Relaxed surfaces of HfGaCo (P-62m)

Miller indices refer to the conventional cell with roughly a = 7.1 Å, c = 3.2 Å. A slab's termination, or an adsorbate's site, needn't be the most stable one. Unless it was free, the lattice is the bulk crystal's, which may come from another functional.

A (11-21) slab (12 Co, 12 Ga and 12 Hf atoms, net moment 1.9 μB), relaxed in RPBE with the first 18 atoms held:
36
Lattice="7.7652 0 0 -1.7603 7.563 0 0 0 23.4359" pbc="T T F"
Co 4.59 2.521 9.91
Co 1.415 5.042 9.91
Hf 3.247 0.178 10.151
Hf -0.562 3.203 10.151
Ga 6.073 0.475 10.553
Hf 4.028 5.073 10.633
Ga -0.914 6.022 10.553
Ga 2.261 2.848 11.036
Co 0.707 0.891 11.115
Co 6.005 4.303 12.321
Co 2.83 6.824 12.321
Hf 4.662 1.96 12.562
Hf 0.852 4.985 12.562
Ga 2.261 0.241 12.963
Ga -0.277 2.257 12.963
Hf 5.442 6.855 13.043
Ga 3.676 4.63 13.446
Co 2.122 2.673 13.526
Co 3.207 0.565 7.691
Co -0.177 3.251 7.691
Hf 5.671 1.394 7.905
Hf 0.073 5.839 7.905
Ga 5.339 4.33 8.004
Ga 3.007 6.182 8.004
Ga 0.783 0.986 8.18
Hf 2.518 3.171 8.373
Co 5.319 6.699 8.753
Co 6.081 1.061 14.764
Co -0.346 6.163 14.764
Hf 6.107 3.834 14.876
Hf 2.349 6.818 14.876
Hf 0.912 1.149 15.333
Ga 3.834 2.069 15.531
Ga 1.146 4.204 15.531
Co 3.557 4.48 15.798
Ga 5.084 6.403 15.929

A (11-21) slab (12 Co, 12 Ga and 12 Hf atoms, net moment 1.5 μB), relaxed in RPBE with the first 20 atoms held:
36
Lattice="7.7652 0 0 -1.7603 7.563 0 0 0 23.4359" pbc="T T F"
Co 3.207 0.565 6.441
Co -0.177 3.251 6.441
Hf 5.671 1.394 6.655
Hf 0.073 5.839 6.655
Ga 5.339 4.33 6.754
Ga 3.007 6.182 6.754
Ga 0.783 0.986 6.93
Hf 2.518 3.171 7.123
Co 5.319 6.699 7.503
Co 4.59 2.521 8.66
Co 1.415 5.042 8.66
Hf 3.247 0.178 8.901
Hf -0.562 3.203 8.901
Ga 6.073 0.475 9.303
Ga -0.914 6.022 9.303
Hf 4.028 5.073 9.383
Ga 2.261 2.848 9.786
Co 0.707 0.891 9.865
Co 6.005 4.303 11.071
Co 2.83 6.824 11.071
Hf 4.676 1.963 11.342
Hf 0.852 5 11.342
Ga 2.279 0.277 11.686
Ga -0.246 2.283 11.686
Hf 5.488 6.912 11.746
Ga 3.68 4.635 12.115
Co 2.128 2.68 12.397
Co 6.096 1.066 13.499
Co -0.344 6.179 13.499
Hf 6.103 3.841 13.614
Hf 2.358 6.815 13.614
Hf 0.914 1.151 14.092
Ga 3.868 2.058 14.304
Ga 1.127 4.234 14.304
Co 3.542 4.461 14.461
Ga 5.071 6.387 14.632

A (11-21) slab with N added as an adsorbate (12 Co, 12 Ga, 12 Hf and 1 N atoms, net moment 1.4 μB), relaxed in RPBE with the first 20 atoms held:
37
Lattice="7.7652 0 0 -1.7603 7.563 0 0 0 23.4359" pbc="T T F"
Ga 5.084 6.403 6.257
Co 3.557 4.48 6.388
Ga 3.834 2.069 6.655
Ga 1.146 4.204 6.655
Hf 0.912 1.149 6.852
Hf 6.107 3.834 7.31
Hf 2.349 6.818 7.31
Co 6.081 1.061 7.422
Co -0.346 6.163 7.422
Co 2.122 2.673 8.66
Ga 3.676 4.63 8.74
Hf 5.442 6.855 9.143
Ga 2.261 0.241 9.223
Ga -0.277 2.257 9.223
Hf 4.662 1.96 9.624
Hf 0.852 4.985 9.624
Co 6.005 4.303 9.865
Co 2.83 6.824 9.865
Co 0.707 0.891 11.071
Ga 2.261 2.848 11.15
Ga 6.055 0.487 11.612
Hf 4 5.118 11.562
Ga -0.939 6.028 11.611
Hf -0.508 3.158 12.032
Hf 3.194 0.209 12.111
Co 4.623 2.59 12.142
Co 1.397 5.027 12.274
Co 5.215 6.653 13.45
Ga 0.738 0.921 13.842
Hf 2.628 3.088 13.97
Ga 5.388 4.327 14.047
Ga 2.913 6.198 14.138
Hf 5.489 1.495 14.315
Hf 0.047 5.738 14.288
Co -0.179 3.184 14.481
Co 3.032 0.396 14.724
N 3.737 2.009 15.276

A (11-21) slab with N added as an adsorbate (12 Co, 12 Ga, 12 Hf and 1 N atoms, net moment 1 μB), relaxed in RPBE with the first 20 atoms held:
37
Lattice="7.7652 0 0 -1.7603 7.563 0 0 0 23.4359" pbc="T T F"
Co 3.207 0.565 6.441
Co -0.177 3.251 6.441
Hf 5.671 1.394 6.655
Hf 0.073 5.839 6.655
Ga 5.339 4.33 6.754
Ga 3.007 6.182 6.754
Ga 0.783 0.986 6.93
Hf 2.518 3.171 7.123
Co 5.319 6.699 7.503
Co 4.59 2.521 8.66
Co 1.415 5.042 8.66
Hf 3.247 0.178 8.901
Hf -0.562 3.203 8.901
Ga 6.073 0.475 9.303
Ga -0.914 6.022 9.303
Hf 4.028 5.073 9.383
Ga 2.261 2.848 9.786
Co 0.707 0.891 9.865
Co 6.005 4.303 11.071
Co 2.83 6.824 11.071
Hf 4.68 1.953 11.321
Hf 0.84 4.999 11.346
Ga 2.306 0.279 11.695
Ga -0.267 2.268 11.695
Hf 5.506 6.912 11.761
Ga 3.664 4.612 12.102
Co 2.098 2.678 12.311
Co 6.016 1.024 13.456
Hf 6.082 3.814 13.606
Co -0.286 6.166 13.59
Hf 2.42 6.685 13.76
Hf 0.886 1.202 14.155
Ga 3.773 1.914 14.177
Ga 1.127 4.106 14.226
Co 3.598 4.369 14.465
N 2.529 0.058 14.599
Ga 5.122 6.352 14.611

A (11-21) slab (12 Co, 12 Ga and 12 Hf atoms, net moment 1.8 μB), relaxed in RPBE with the first 20 atoms held:
36
Lattice="7.7652 0 0 -1.7603 7.563 0 0 0 23.4359" pbc="T T F"
Ga 5.084 6.403 6.257
Co 3.557 4.48 6.388
Ga 3.834 2.069 6.655
Ga 1.146 4.204 6.655
Hf 0.912 1.149 6.852
Hf 6.107 3.834 7.31
Hf 2.349 6.818 7.31
Co 6.081 1.061 7.422
Co -0.346 6.163 7.422
Co 2.122 2.673 8.66
Ga 3.676 4.63 8.74
Hf 5.442 6.855 9.143
Ga 2.261 0.241 9.223
Ga -0.277 2.257 9.223
Hf 4.662 1.96 9.624
Hf 0.852 4.985 9.624
Co 6.005 4.303 9.865
Co 2.83 6.824 9.865
Co 0.707 0.891 11.071
Ga 2.261 2.848 11.15
Ga 6.073 0.475 11.597
Hf 4.044 5.094 11.589
Ga -0.915 6.022 11.597
Hf 3.216 0.2 12.073
Hf -0.535 3.177 12.073
Co 4.562 2.522 12.31
Co 1.422 5.014 12.31
Co 5.321 6.702 13.419
Hf 2.513 3.165 13.827
Ga 0.777 0.979 14.052
Ga 5.335 4.32 14.193
Ga 2.998 6.175 14.192
Hf 5.671 1.373 14.28
Hf 0.052 5.835 14.28
Co 3.199 0.55 14.523
Co -0.188 3.241 14.523
